Relaxed structures from a DFT study of these cases:
- a Se vacancy with added 2 H near the interface of amorphous HfO2 on monolayer WSe2
- a Se vacancy near the interface of amorphous HfO2 on monolayer WSe2

They can include metastable forms and reference structures, such as a clean host or a free molecule. Learned potentials proposed many of the starting structures, and made any amorphous part.

A periodic cell (H10Hf50O104Se31W16, charge -1, net moment 1 μB), relaxed in HSE06+D3(BJ):
211
Lattice="13.1978 0 0 0 11.4296 0 0 0 20.1295" pbc="T T T"
Se 5.23 0.7 1.531
Se 8.582 0.652 1.535
Se 6.944 3.522 1.471
Se 5.199 6.34 1.522
Se 8.585 6.4 1.518
Se 6.921 9.229 1.518
Se 1.927 0.638 1.608
Se 11.869 0.656 1.617
Se 0.301 3.495 1.606
Se 3.521 3.488 1.56
Se 10.254 3.495 1.565
Se 1.918 6.372 1.6
Se 11.877 6.369 1.578
Se 0.296 9.237 1.608
Se 3.536 9.216 1.551
Se 10.234 9.257 1.586
W 6.915 5.419 3.129
W 5.224 8.27 3.136
W 6.868 11.128 3.133
W 5.265 2.641 3.156
W 8.55 2.572 3.171
W 3.575 5.39 3.202
W 10.213 5.417 3.194
W 1.951 8.277 3.249
W 8.555 8.293 3.184
W 11.851 8.266 3.244
W 3.65 11.07 3.178
W 10.191 11.152 3.243
W 1.956 2.543 3.264
W 11.854 2.552 3.262
W 0.286 5.407 3.251
W 0.306 11.126 3.28
H 5.232 11.241 4.111
H 5.302 1.55 4.439
Se 8.448 0.675 4.84
Se 6.928 3.544 4.79
Se 5.264 6.373 4.77
Se 8.534 6.374 4.806
Se 6.861 9.249 4.807
Se 2.056 0.615 4.887
Se 11.837 0.653 4.924
Se 0.299 3.508 4.913
Se 3.624 3.496 4.864
Se 10.169 3.522 4.859
Se 1.95 6.357 4.878
Se 11.826 6.358 4.896
Se 0.3 9.211 4.913
Se 3.652 9.22 4.872
Se 10.178 9.231 4.878
H 2.949 5.819 7.032
H 5.876 6.68 7.02
O 5.496 3.434 7.292
H 8.521 7.087 7.298
H 0.427 0.34 7.502
O 3.576 6.111 7.704
O 0.186 10.854 7.704
O 0.999 2.079 7.765
O 11.003 2.54 7.812
O 6.178 6.341 7.873
O 8.453 7.738 8.006
Hf 6.006 1.765 8.167
O 2.867 9.385 8.203
O 4.082 0.964 8.28
O 8.004 1.377 8.49
O 13.131 5.032 8.508
O 1.084 7.672 8.55
Hf 12.737 3.151 8.594
Hf 5.033 4.744 8.713
O 11.98 8.634 8.921
O 6.077 11.158 8.97
Hf 2.444 1.893 9.078
O 3.229 3.793 9.138
O 10.728 6.383 9.054
Hf 3.026 7.526 9.115
Hf 0.701 9.651 9.099
Hf 9.974 2.042 9.339
Hf 10.059 8.243 9.327
O 5.051 8.533 9.344
Hf 4.118 10.484 9.291
Hf 6.873 7.501 9.477
O 8.809 3.753 9.633
Hf 12.789 6.684 9.569
O 5.855 2.942 9.745
O 9.909 11.251 9.704
O 2.156 11.398 9.809
O 8.172 9.206 9.873
Hf 7.854 11.234 9.901
O 11.847 1.341 10.182
O 0.899 2.932 10.212
O 6.513 5.532 10.17
O 4.097 6.039 10.218
O 11.331 3.629 10.326
Hf 9.97 5.183 10.622
O 1.667 6.231 10.61
O 2.295 9.029 10.624
O 8.855 7.036 10.744
O 13.098 10.569 10.909
Hf 2.418 4.357 10.992
O 8.404 1.444 11.115
O 3.231 2.114 11.116
Hf 7.362 3.308 11.057
O 13.163 8.014 11.204
O 10.54 9.002 11.232
Hf 11.219 11.136 11.285
O 11.621 6.06 11.41
O 4.327 10.76 11.358
O 6.436 7.854 11.586
O 7.104 10.5 11.705
Hf 12.692 2.643 11.772
Hf 1.731 10.964 11.841
Hf 5.273 6.074 11.895
O 8.901 4.335 12.143
Hf 1.763 7.726 12.136
Hf 8.502 8.764 12.087
O 6.316 1.908 12.332
Hf 4.409 1.283 12.437
O 0.93 4.198 12.378
O 3.822 4.67 12.379
O 6.398 4.46 12.513
O 3.868 7.801 12.471
O 0.775 1.212 12.642
O 11.261 1.282 12.619
Hf 5.331 9.373 12.61
Hf 11.751 7.644 12.672
O 9.391 10.648 12.91
Hf 7.666 0.515 13.161
O 1.41 9.462 13.167
O 11.807 3.701 13.3
O 2.967 0.164 13.352
O 9.793 8.062 13.537
O 0.477 7.029 13.565
O 5.619 11.285 13.631
O 7.207 8.94 13.718
O 11.996 9.462 13.747
O 8.608 2.244 13.81
O 3.695 2.47 13.99
Hf 7.877 4.218 13.956
Hf 0.046 5.014 14.104
O 8.018 6.216 14.137
O 5.284 6.301 14.062
Hf 10.584 2.384 14.214
O 11.462 6.185 14.16
Hf 4.295 4.351 14.425
Hf 1.873 1.517 14.462
O 2.729 5.604 14.568
O 4.874 8.995 14.627
O 0.661 3.078 14.82
Hf 10.31 9.964 14.788
O 10.531 0.564 15.107
O 6.249 3.852 15.072
Hf 6.669 7.547 15.097
Hf 0.397 9.339 15.133
O 7.669 0.029 15.155
O 9.627 4.251 15.156
Hf 9.783 6.48 15.188
Hf 3.557 7.297 15.235
O 1.209 11.246 15.445
Hf 5.622 10.758 15.591
O 2.224 8.673 15.759
O 10.203 8.307 16.006
O 11.479 2.598 16.099
O 13.165 5.13 16.112
O 11.967 10.164 16.182
O 5.227 7.11 16.411
O 2.272 2.08 16.473
O 4.221 3.978 16.528
O 7.967 6.884 16.471
O 13.164 7.844 16.623
O 6.655 9.397 16.646
O 6.047 1.146 16.717
O 4.008 11.103 16.821
O 8.103 2.867 16.9
Hf 0.222 3.201 16.894
Hf 8.23 0.786 17.036
O 2.985 6.561 17.036
O 9.565 10.655 16.974
Hf 11.401 0.566 17.051
Hf 6.169 3.38 17.076
O 10.191 5.825 17.118
Hf 10.091 3.724 17.27
Hf 1.922 0.14 17.406
O 0.06 1.169 17.582
Hf 12.42 6.164 17.806
Hf 1.733 7.981 17.798
O 9.947 1.652 17.93
Hf 10.604 8.995 17.879
O 6.451 5.131 18.03
Hf 3.181 3.118 18.087
O 11.904 4.126 18.127
Hf 4.722 6.441 18.216
O 1.387 9.918 18.249
Hf 8.125 6.412 18.344
O 1.389 3.749 18.367
Hf 5.032 0.52 18.48
O 7.279 0.027 18.619
Hf 6.963 9.41 18.633
O 5.188 2.596 18.67
O 8.8 8.403 18.666
O 3.078 1.135 18.79
O 0.814 6.603 18.837
O 11.383 7.525 18.813
O 11.511 10.655 18.765
O 8.99 4.575 18.935
O 6.427 7.458 18.923
O 3.622 8.042 18.916
O 3.586 4.967 19.126
H 12.396 10.539 19.129
H 2.674 5.287 19.248
H 4.096 8.879 19.157
O 5.167 10.083 19.172
H 8.5 4.007 19.54

A periodic cell (H10Hf50O104Se31W16, charge -2), relaxed in HSE06+D3(BJ):
211
Lattice="13.1978 0 0 0 11.4296 0 0 0 20.1295" pbc="T T T"
Se 5.298 0.655 1.392
Se 8.694 0.661 1.447
Se 6.898 3.465 1.52
Se 10.288 3.503 1.532
Se 8.612 6.371 1.513
Se 6.989 9.214 1.486
Se 1.957 0.642 1.554
Se 11.943 0.656 1.583
Se 0.336 3.526 1.559
Se 3.617 3.493 1.55
Se 2.007 6.377 1.607
Se 5.252 6.359 1.553
Se 11.929 6.365 1.57
Se 0.374 9.226 1.596
Se 10.3 9.224 1.552
Se 3.612 9.312 1.606
W 6.991 11.171 3.031
W 5.151 2.419 3.145
W 8.617 2.515 3.133
W 6.949 5.405 3.138
W 5.321 8.323 3.149
W 1.976 2.55 3.209
W 11.899 2.564 3.222
W 0.349 5.412 3.235
W 3.644 5.372 3.223
W 10.252 5.409 3.18
W 2.017 8.289 3.247
W 8.614 8.285 3.163
W 11.915 8.266 3.226
W 10.259 11.136 3.188
W 3.678 11.334 3.16
W 0.374 11.13 3.258
H 5.69 0.527 4.03
Se 6.886 3.419 4.724
Se 8.541 0.645 4.795
Se 10.201 3.503 4.831
Se 5.325 6.394 4.781
Se 8.577 6.361 4.804
Se 10.238 9.231 4.849
Se 6.947 9.332 4.77
Se 3.722 9.371 4.809
Se 2.065 0.691 4.904
Se 11.886 0.657 4.877
Se 3.644 3.41 4.878
Se 0.339 3.51 4.881
Se 2.013 6.358 4.877
Se 11.877 6.355 4.874
Se 0.364 9.215 4.902
H 6.143 0.888 6.256
H 2.941 5.837 7.021
H 5.881 6.623 7.035
O 5.438 3.43 7.291
H 8.507 7.093 7.312
H 0.4 0.342 7.525
O 3.555 6.118 7.709
O 0.167 10.849 7.709
O 0.964 2.074 7.781
O 10.974 2.543 7.821
O 6.177 6.309 7.899
Hf 5.987 1.638 7.963
O 8.431 7.75 8.012
O 2.83 9.378 8.215
O 4.034 0.944 8.301
O 7.997 1.365 8.516
O 13.094 5.029 8.515
Hf 12.705 3.145 8.616
O 1.058 7.667 8.562
Hf 5.037 4.679 8.733
O 11.956 8.634 8.932
O 6.037 11.151 9.015
Hf 2.426 1.897 9.085
O 3.182 3.798 9.142
O 10.698 6.388 9.061
Hf 3.011 7.508 9.114
Hf 0.683 9.646 9.108
Hf 9.927 2.039 9.337
Hf 10.033 8.249 9.342
O 5.014 8.516 9.348
Hf 4.082 10.488 9.297
Hf 6.843 7.507 9.481
O 8.79 3.754 9.64
Hf 12.76 6.682 9.577
O 5.838 3.012 9.749
O 9.887 11.246 9.719
O 2.121 11.399 9.826
O 8.148 9.213 9.887
Hf 7.818 11.248 9.906
O 11.821 1.349 10.188
O 0.872 2.936 10.229
O 6.511 5.58 10.212
O 4.06 6.02 10.238
O 11.311 3.638 10.347
Hf 9.937 5.183 10.629
O 1.633 6.232 10.62
O 2.266 9.036 10.64
O 8.844 7.051 10.763
O 13.069 10.57 10.92
Hf 7.296 3.299 11.03
Hf 2.404 4.364 10.993
O 8.376 1.441 11.136
O 3.2 2.122 11.127
O 13.137 8.017 11.215
O 10.522 9.008 11.247
Hf 11.191 11.144 11.29
O 11.594 6.066 11.418
O 4.302 10.758 11.369
O 6.409 7.873 11.6
O 7.082 10.502 11.724
Hf 12.666 2.653 11.778
Hf 1.699 10.962 11.848
Hf 5.253 6.08 11.893
O 8.876 4.351 12.149
Hf 1.741 7.726 12.139
Hf 8.478 8.773 12.091
O 6.29 1.909 12.35
Hf 4.387 1.281 12.429
O 0.907 4.206 12.389
O 3.796 4.676 12.393
O 6.358 4.456 12.528
O 3.841 7.805 12.489
O 11.238 1.289 12.63
Hf 5.308 9.379 12.618
O 0.748 1.215 12.654
Hf 11.726 7.647 12.676
O 9.376 10.652 12.92
Hf 7.647 0.524 13.159
O 1.385 9.462 13.181
O 11.786 3.706 13.315
O 2.945 0.164 13.354
O 9.771 8.067 13.55
O 0.46 7.034 13.58
O 5.599 11.289 13.642
O 7.19 8.945 13.733
O 8.594 2.246 13.826
O 11.976 9.462 13.76
Hf 7.862 4.221 13.937
O 3.679 2.467 13.992
Hf 0.027 5.016 14.109
O 8.001 6.218 14.14
O 5.269 6.308 14.073
Hf 10.566 2.384 14.222
O 11.443 6.188 14.169
Hf 4.295 4.349 14.413
Hf 1.857 1.519 14.458
O 2.724 5.596 14.586
O 4.854 8.997 14.637
O 0.645 3.082 14.828
Hf 10.288 9.96 14.792
O 10.515 0.562 15.119
O 6.243 3.849 15.078
Hf 6.656 7.548 15.101
Hf 0.382 9.334 15.136
O 7.662 0.026 15.158
O 9.608 4.254 15.167
Hf 9.763 6.476 15.194
Hf 3.546 7.293 15.239
O 1.192 11.244 15.446
Hf 5.616 10.753 15.591
O 2.205 8.666 15.769
O 10.193 8.301 16.012
O 11.466 2.597 16.107
O 13.148 5.131 16.121
O 11.952 10.159 16.192
O 5.212 7.118 16.422
O 2.259 2.077 16.472
O 4.213 3.974 16.525
O 7.952 6.875 16.474
O 13.146 7.844 16.644
O 6.659 9.386 16.633
O 6.04 1.141 16.719
O 3.994 11.102 16.814
O 8.094 2.859 16.911
Hf 0.209 3.199 16.897
Hf 8.222 0.781 17.035
O 2.975 6.564 17.048
O 9.555 10.647 16.988
Hf 11.392 0.562 17.057
Hf 6.161 3.38 17.074
O 10.169 5.823 17.134
Hf 10.076 3.719 17.275
Hf 1.918 0.135 17.398
O 0.052 1.167 17.585
Hf 12.411 6.158 17.82
Hf 1.723 7.978 17.81
O 9.939 1.647 17.937
Hf 10.609 8.988 17.878
O 6.439 5.128 18.033
Hf 3.175 3.115 18.076
O 11.891 4.121 18.136
Hf 4.715 6.441 18.223
Hf 8.123 6.403 18.346
O 1.382 9.919 18.256
O 1.382 3.748 18.365
Hf 5.027 0.514 18.479
O 7.274 0.02 18.617
Hf 6.965 9.401 18.619
O 5.173 2.595 18.662
O 8.801 8.391 18.66
O 3.07 1.133 18.785
O 0.806 6.596 18.849
O 11.375 7.518 18.826
O 11.511 10.651 18.769
O 8.97 4.558 18.942
O 6.424 7.453 18.925
O 3.602 8.025 18.951
O 3.577 4.962 19.126
O 5.163 10.063 19.134
H 12.4 10.538 19.126
H 2.665 5.285 19.241
H 4.077 8.861 19.189
H 8.471 3.994 19.543

A periodic cell (H10Hf50O104Se31W16, charge -3, net moment 1 μB), relaxed in HSE06+D3(BJ):
211
Lattice="13.1978 0 0 0 11.4296 0 0 0 20.1295" pbc="T T T"
Se 5.255 0.674 1.372
Se 8.716 0.664 1.418
Se 3.603 3.472 1.54
Se 6.982 3.494 1.451
Se 10.331 3.52 1.511
Se 5.248 6.34 1.514
Se 8.61 6.395 1.485
Se 3.577 9.216 1.532
Se 10.29 9.239 1.549
Se 6.958 9.308 1.519
Se 1.956 0.637 1.559
Se 11.943 0.658 1.585
Se 0.366 3.507 1.567
Se 1.987 6.363 1.595
Se 11.938 6.368 1.56
Se 0.352 9.223 1.581
W 6.993 11.364 3.034
W 5.314 2.492 3.08
W 8.67 2.524 3.105
W 6.958 5.4 3.108
W 5.246 8.291 3.119
W 8.606 8.295 3.139
W 3.689 11.117 3.109
W 1.999 2.524 3.22
W 11.917 2.571 3.218
W 0.348 5.4 3.232
W 3.646 5.374 3.189
W 10.257 5.426 3.161
W 2.003 8.28 3.234
W 11.906 8.267 3.218
W 0.365 11.115 3.248
W 10.246 11.15 3.187
H 5.157 0.469 3.963
Se 6.966 3.435 4.724
Se 6.908 9.399 4.683
Se 8.55 0.698 4.824
Se 3.719 3.415 4.816
Se 10.224 3.525 4.815
Se 5.327 6.377 4.755
Se 8.566 6.378 4.778
Se 10.215 9.233 4.835
Se 3.709 9.28 4.838
Se 2.105 0.616 4.855
Se 11.888 0.659 4.871
Se 0.362 3.497 4.883
Se 2.017 6.346 4.86
Se 11.874 6.356 4.865
Se 0.35 9.209 4.893
H 6.109 0.826 6.28
H 3.008 5.89 6.956
H 5.911 6.606 7.02
O 5.468 3.423 7.307
H 8.503 7.127 7.293
H 0.408 0.328 7.503
O 3.558 6.114 7.717
O 0.166 10.847 7.723
O 0.975 2.07 7.782
O 10.973 2.548 7.824
O 6.188 6.309 7.897
Hf 5.995 1.625 7.954
O 8.435 7.76 8.017
O 2.83 9.376 8.224
O 4.043 0.94 8.314
O 7.999 1.365 8.528
O 13.096 5.023 8.529
Hf 12.712 3.136 8.61
O 1.059 7.663 8.567
Hf 5.048 4.677 8.733
O 11.958 8.632 8.938
O 6.041 11.149 9.038
Hf 2.433 1.895 9.086
O 3.193 3.793 9.146
O 10.7 6.386 9.068
Hf 3.013 7.502 9.11
Hf 0.689 9.644 9.112
Hf 9.932 2.042 9.338
Hf 10.036 8.247 9.346
Hf 4.084 10.485 9.307
O 5.017 8.514 9.352
Hf 6.845 7.512 9.478
O 8.791 3.754 9.65
Hf 12.763 6.679 9.581
O 9.891 11.254 9.722
O 5.835 3.022 9.774
O 2.127 11.397 9.832
O 8.155 9.215 9.899
Hf 7.821 11.25 9.919
O 11.839 1.349 10.172
O 0.88 2.938 10.226
O 6.512 5.595 10.214
O 4.059 6.017 10.243
O 11.311 3.634 10.351
Hf 9.941 5.181 10.637
O 1.635 6.231 10.624
O 2.273 9.035 10.645
O 8.853 7.051 10.772
O 13.075 10.569 10.923
Hf 7.3 3.293 11.041
Hf 2.415 4.364 10.993
O 8.373 1.439 11.149
O 3.202 2.116 11.135
O 13.141 8.018 11.216
O 10.527 9.015 11.252
Hf 11.2 11.149 11.283
O 11.6 6.064 11.423
O 4.305 10.755 11.381
O 6.413 7.877 11.607
O 7.082 10.502 11.738
Hf 12.675 2.656 11.772
Hf 5.26 6.083 11.897
Hf 1.705 10.961 11.853
Hf 1.748 7.726 12.142
Hf 8.483 8.774 12.099
O 8.885 4.351 12.16
Hf 4.389 1.277 12.439
O 6.291 1.911 12.371
O 0.916 4.201 12.388
O 3.808 4.671 12.393
O 6.37 4.463 12.529
O 3.845 7.806 12.503
O 11.233 1.301 12.607
Hf 5.316 9.38 12.635
O 0.748 1.212 12.655
Hf 11.733 7.647 12.68
O 9.374 10.652 12.933
Hf 7.645 0.522 13.177
O 1.386 9.46 13.182
O 11.79 3.709 13.309
O 2.945 0.164 13.361
O 0.464 7.024 13.571
O 9.779 8.066 13.552
O 7.2 8.943 13.745
O 5.599 11.286 13.66
O 8.601 2.244 13.835
O 11.984 9.454 13.775
Hf 7.867 4.223 13.947
O 3.68 2.466 13.998
Hf 0.032 5.014 14.107
O 5.278 6.308 14.078
Hf 10.574 2.385 14.216
O 8.004 6.22 14.153
O 11.448 6.188 14.172
Hf 4.298 4.347 14.418
Hf 1.857 1.52 14.465
O 2.726 5.594 14.576
O 4.867 8.995 14.651
O 0.639 3.076 14.822
Hf 10.292 9.961 14.8
O 10.579 0.556 15.086
O 6.243 3.847 15.08
Hf 6.664 7.552 15.123
Hf 0.385 9.335 15.149
O 7.657 0.044 15.174
O 9.611 4.256 15.168
Hf 9.77 6.48 15.201
Hf 3.554 7.289 15.234
O 1.189 11.249 15.45
Hf 5.614 10.752 15.621
O 2.219 8.666 15.753
O 10.181 8.307 16.022
O 11.464 2.602 16.103
O 13.156 5.125 16.116
O 11.956 10.146 16.218
O 5.216 7.11 16.426
O 2.252 2.085 16.474
O 4.21 3.974 16.527
O 7.959 6.865 16.492
O 13.165 7.825 16.613
O 6.037 1.144 16.744
O 6.657 9.396 16.669
O 3.988 11.113 16.821
O 8.088 2.864 16.913
Hf 0.209 3.197 16.897
O 9.555 10.665 16.944
Hf 11.393 0.567 17.046
O 2.975 6.552 17.033
Hf 8.211 0.785 17.06
Hf 6.156 3.383 17.082
O 10.202 5.825 17.123
Hf 10.075 3.726 17.273
Hf 1.919 0.138 17.404
O 0.046 1.168 17.587
Hf 12.409 6.159 17.807
Hf 1.726 7.968 17.795
O 9.935 1.652 17.924
Hf 10.585 9.005 17.892
O 6.434 5.131 18.039
Hf 3.168 3.125 18.091
O 11.892 4.12 18.13
Hf 4.708 6.438 18.228
O 1.391 9.909 18.227
O 1.372 3.753 18.364
Hf 8.106 6.413 18.374
Hf 5.019 0.531 18.513
O 7.269 0.025 18.643
O 5.167 2.611 18.669
O 8.789 8.402 18.665
Hf 6.945 9.411 18.687
O 3.061 1.144 18.785
O 0.806 6.593 18.834
O 11.392 7.542 18.803
O 11.434 10.688 18.778
O 8.974 4.571 18.93
O 6.412 7.456 18.931
O 3.603 8.035 18.911
O 3.564 4.971 19.121
O 5.129 10.067 19.129
H 4.072 8.876 19.151
H 2.657 5.293 19.27
H 12.253 10.63 19.279
H 8.503 4.017 19.565

A periodic cell (H10Hf50O104Se31W16, charge -3, net moment 1 μB), relaxed in HSE06+D3(BJ):
211
Lattice="13.1978 0 0 0 11.4296 0 0 0 20.1295" pbc="T T T"
Se 5.246 0.657 1.403
Se 8.692 0.671 1.427
Se 1.92 0.63 1.535
Se 3.583 3.459 1.539
Se 6.956 3.482 1.463
Se 10.306 3.516 1.514
Se 5.231 6.331 1.515
Se 8.596 6.396 1.49
Se 3.549 9.203 1.523
Se 10.269 9.234 1.545
Se 6.938 9.28 1.51
Se 11.921 0.656 1.574
Se 0.339 3.504 1.56
Se 1.974 6.341 1.594
Se 11.918 6.36 1.558
Se 0.331 9.209 1.574
W 5.273 2.483 3.104
W 8.648 2.527 3.114
W 6.944 5.402 3.108
W 5.228 8.284 3.115
W 8.584 8.303 3.146
W 3.64 11.12 3.07
W 6.988 11.309 3.052
W 1.967 2.514 3.21
W 11.895 2.564 3.215
W 0.329 5.391 3.23
W 3.631 5.351 3.193
W 10.239 5.421 3.163
W 1.983 8.261 3.224
W 11.883 8.259 3.213
W 0.341 11.109 3.234
W 10.238 11.145 3.183
H 5.842 0.89 4.045
Se 6.941 3.452 4.724
Se 6.875 9.371 4.707
Se 2.09 0.606 4.842
Se 8.558 0.684 4.815
Se 3.677 3.392 4.829
Se 10.209 3.521 4.819
Se 5.308 6.371 4.753
Se 8.553 6.381 4.779
Se 10.202 9.232 4.836
Se 3.685 9.298 4.819
Se 11.879 0.653 4.867
Se 0.34 3.489 4.879
Se 2.003 6.335 4.859
Se 11.858 6.352 4.865
Se 0.333 9.201 4.881
H 6.146 0.836 6.29
H 3.005 5.887 6.957
H 5.905 6.611 7.019
O 5.464 3.422 7.308
H 8.504 7.125 7.294
H 0.411 0.325 7.495
O 3.556 6.112 7.716
O 0.167 10.846 7.722
O 0.976 2.07 7.782
O 10.975 2.546 7.825
O 6.186 6.311 7.894
Hf 5.995 1.627 7.963
O 8.437 7.759 8.018
O 2.831 9.376 8.224
O 4.043 0.938 8.313
O 8.001 1.367 8.534
O 13.097 5.023 8.53
Hf 12.714 3.136 8.609
O 1.059 7.663 8.567
Hf 5.048 4.679 8.732
O 11.959 8.632 8.94
O 6.041 11.149 9.042
Hf 2.434 1.894 9.085
O 3.194 3.791 9.147
O 10.702 6.385 9.069
Hf 3.013 7.502 9.109
Hf 0.69 9.644 9.111
Hf 9.936 2.042 9.342
Hf 10.038 8.246 9.348
Hf 4.084 10.484 9.307
O 5.017 8.514 9.352
Hf 6.844 7.513 9.477
Hf 12.764 6.679 9.582
O 8.793 3.754 9.651
O 9.893 11.253 9.724
O 5.838 3.025 9.774
O 2.127 11.397 9.831
O 8.156 9.214 9.9
Hf 7.823 11.25 9.921
O 11.841 1.347 10.174
O 0.881 2.937 10.227
O 6.512 5.597 10.211
O 4.059 6.017 10.243
O 11.313 3.633 10.352
Hf 9.943 5.181 10.638
O 1.635 6.229 10.625
O 2.274 9.034 10.645
O 8.855 7.051 10.774
O 13.077 10.569 10.924
Hf 7.303 3.291 11.042
Hf 2.417 4.364 10.993
O 3.204 2.113 11.135
O 8.376 1.438 11.153
O 13.142 8.018 11.217
O 10.528 9.014 11.253
Hf 11.202 11.148 11.285
O 11.602 6.063 11.424
O 4.304 10.754 11.382
O 6.414 7.877 11.606
O 7.084 10.502 11.739
Hf 12.678 2.654 11.773
Hf 5.261 6.082 11.896
Hf 1.707 10.961 11.854
Hf 1.749 7.726 12.142
Hf 8.484 8.772 12.1
O 8.889 4.348 12.161
Hf 4.39 1.277 12.44
O 6.292 1.911 12.371
O 0.919 4.199 12.389
O 3.811 4.668 12.392
O 6.374 4.463 12.527
O 3.846 7.805 12.502
O 11.235 1.299 12.609
Hf 5.317 9.379 12.635
O 0.75 1.211 12.657
Hf 11.735 7.646 12.681
O 9.375 10.65 12.935
Hf 7.647 0.521 13.178
O 1.388 9.46 13.182
O 11.793 3.708 13.31
O 2.947 0.163 13.363
O 0.466 7.024 13.571
O 9.78 8.065 13.553
O 7.2 8.941 13.745
O 5.6 11.285 13.66
O 8.602 2.243 13.837
O 11.986 9.454 13.775
Hf 7.868 4.222 13.947
O 3.682 2.465 13.999
Hf 0.035 5.014 14.108
O 5.279 6.306 14.076
Hf 10.576 2.385 14.217
O 8.006 6.219 14.153
O 11.45 6.187 14.173
Hf 4.298 4.346 14.418
Hf 1.859 1.518 14.467
O 2.726 5.592 14.574
O 4.867 8.994 14.65
O 0.643 3.076 14.825
Hf 10.294 9.96 14.801
O 10.577 0.556 15.088
O 6.244 3.845 15.078
Hf 6.665 7.55 15.121
Hf 0.388 9.335 15.149
O 7.657 0.041 15.174
O 9.613 4.255 15.169
Hf 9.771 6.479 15.202
Hf 3.554 7.287 15.233
O 1.193 11.248 15.453
Hf 5.614 10.752 15.62
O 2.22 8.665 15.753
O 10.184 8.305 16.023
O 11.466 2.601 16.104
O 13.157 5.125 16.117
O 11.958 10.146 16.217
O 5.216 7.106 16.423
O 2.256 2.083 16.476
O 4.212 3.974 16.528
O 7.96 6.866 16.491
O 13.166 7.825 16.613
O 6.039 1.144 16.745
O 6.655 9.392 16.666
O 3.992 11.112 16.825
O 8.091 2.863 16.912
Hf 0.211 3.197 16.899
O 9.557 10.663 16.945
Hf 11.396 0.566 17.047
O 2.975 6.549 17.032
Hf 8.214 0.785 17.058
Hf 6.158 3.382 17.081
O 10.2 5.824 17.125
Hf 10.077 3.725 17.274
Hf 1.924 0.137 17.408
O 0.049 1.168 17.588
Hf 12.41 6.159 17.807
Hf 1.727 7.967 17.794
O 9.938 1.65 17.925
Hf 10.584 9.004 17.893
O 6.437 5.13 18.036
Hf 3.171 3.123 18.092
O 11.894 4.12 18.131
Hf 4.709 6.434 18.225
O 1.391 9.908 18.227
O 1.376 3.752 18.366
Hf 8.107 6.41 18.372
Hf 5.027 0.533 18.517
O 7.274 0.02 18.64
O 5.171 2.612 18.67
O 8.788 8.4 18.665
Hf 6.944 9.407 18.679
O 3.068 1.143 18.79
O 0.806 6.594 18.834
O 11.392 7.541 18.803
O 11.44 10.685 18.777
O 8.973 4.569 18.931
O 6.412 7.452 18.93
O 3.608 8.036 18.899
O 3.567 4.968 19.123
O 5.134 10.07 19.136
H 4.073 8.875 19.152
H 2.661 5.289 19.276
H 12.263 10.62 19.27
H 8.5 4.013 19.564
